Relaxed structures: I41md NbAs(001) on Fm-3m Mg2Sn(111)

5 cells of NbAs(001) on 3 of Mg2Sn(111), with [1-10] along [10-1]; the film is strained by +1.4% and −2.5% in the plane and +0.7% along its normal. The learned potential PET-MAD placed the film on the substrate, for up to three pairs of terminations. DFT then relaxed up to 6 Å on each side of the interface, with the rest of the substrate held and the rest of the film rigid, and the same atoms of each slab alone.

The interface (20 As, 36 Mg, 20 Nb and 18 Sn atoms), relaxed in r2SCAN+rVV10:
94
Lattice="4.7641 0 0 -2.382 12.3774 0 0 0 46.08" pbc="T T F"
Mg 0.002 -0.001 6.75
Mg 2.384 4.125 6.75
Mg 0.002 8.251 6.75
Sn 2.382 1.374 7.4
Sn 0 5.5 7.4
Sn 2.382 9.625 7.4
Mg 0.003 2.749 8.488
Mg 2.385 6.875 8.488
Mg 0.003 11 8.488
Mg 2.385 1.374 10.372
Mg 0.003 5.5 10.372
Mg 2.385 9.626 10.372
Sn 0 2.751 11.378
Sn 2.382 6.876 11.378
Sn 0 11.002 11.378
Mg 0 0 12.351
Mg 2.382 4.126 12.351
Mg 0 8.252 12.351
Mg 0 2.751 14.295
Mg 2.382 6.876 14.295
Mg 0 11.002 14.295
Sn 0 0 15.268
Sn 2.382 4.126 15.268
Sn 0 8.252 15.268
Mg 2.382 1.375 16.24
Mg 0 5.501 16.24
Mg 2.382 9.627 16.24
Mg 0 0 18.185
Mg 2.382 4.126 18.185
Mg 0 8.252 18.185
Sn 2.382 1.375 19.158
Sn 0 5.501 19.158
Sn 2.382 9.627 19.158
Mg 0 2.751 20.13
Mg 2.382 6.876 20.13
Mg 0 11.002 20.13
Mg 2.382 1.375 22.075
Mg 0 5.501 22.075
Mg 2.382 9.627 22.075
Sn 0 2.751 23.048
Sn 2.382 6.876 23.048
Sn 0 11.002 23.048
Mg 0.012 0.011 24.068
Mg 2.387 4.146 24.061
Mg -0.043 8.263 24.079
Mg -0.077 2.722 25.925
Mg 2.219 6.907 25.925
Mg 0.073 11.094 25.977
Sn 2.09 4.143 27.014
Sn 0.21 0.044 27.053
Sn -0.14 8.209 27.104
Mg -0.362 5.423 27.351
Mg 2.251 9.627 27.387
Mg 2.788 1.473 27.792
Nb 1.051 11.288 29.518
Nb 1.032 6.424 29.576
Nb 0.77 1.415 29.682
Nb 3.345 3.801 29.655
Nb -1.27 8.803 29.763
As 3.182 1.339 30.544
As 0.961 3.909 30.501
As 3.404 6.315 30.478
As 1.115 8.873 30.529
As -1.35 11.3 30.5
Nb 4.548 0.166 32.483
Nb 2.147 2.647 32.51
Nb -0.206 5.126 32.488
Nb 2.22 7.585 32.498
Nb -0.184 10.064 32.504
As 2.167 0.167 33.486
As -0.227 2.649 33.474
As 2.179 5.119 33.478
As -0.173 7.589 33.478
As 2.196 10.068 33.482
Nb 3.37 1.408 35.442
Nb 0.988 3.884 35.442
Nb 3.37 6.359 35.442
Nb 0.988 8.835 35.442
Nb -1.394 11.31 35.442
As 0.987 1.407 36.428
As 3.369 3.882 36.428
As 0.987 6.358 36.428
As -1.395 8.833 36.428
As 0.987 11.309 36.428
Nb 2.178 0.167 38.425
Nb -0.204 2.643 38.425
Nb 2.178 5.118 38.425
Nb -0.204 7.594 38.425
Nb 2.178 10.069 38.425
As 4.558 0.167 39.369
As 2.176 2.642 39.369
As -0.206 5.118 39.369
As 2.176 7.593 39.369
As -0.206 10.069 39.369

The strained slab of I41md NbAs(001) alone (20 As and 20 Nb atoms), relaxed in r2SCAN+rVV10:
40
Lattice="4.7641 0 0 -2.382 12.3774 0 0 0 23.04" pbc="T T F"
Nb 0.845 1.64 6.646
Nb 3.237 4.083 6.621
Nb 0.835 6.615 6.633
Nb -1.524 9.033 6.64
Nb 0.843 11.547 6.616
As 0.855 4.124 7.44
As 3.218 6.562 7.445
As 0.858 9.078 7.449
As -1.539 11.527 7.438
As 3.227 1.627 7.455
Nb 4.423 0.393 9.429
Nb 2.036 2.871 9.429
Nb -0.343 5.345 9.427
Nb 2.039 7.821 9.429
Nb -0.345 10.298 9.428
As 2.039 0.395 10.414
As -0.344 2.87 10.413
As 2.038 5.346 10.414
As -0.344 7.821 10.412
As 2.038 10.296 10.414
Nb 3.229 1.633 12.375
Nb 0.847 4.108 12.375
Nb 3.229 6.584 12.375
Nb 0.847 9.059 12.375
Nb -1.535 11.535 12.375
As 0.847 1.631 13.361
As 3.229 4.107 13.361
As 0.847 6.582 13.361
As -1.535 9.058 13.361
As 0.847 11.533 13.361
Nb 2.037 0.392 15.358
Nb -0.345 2.867 15.358
Nb 2.037 5.343 15.358
Nb -0.345 7.818 15.358
Nb 2.037 10.294 15.358
As 4.418 0.391 16.302
As 2.036 2.867 16.302
As -0.346 5.342 16.302
As 2.036 7.818 16.302
As -0.346 10.293 16.302
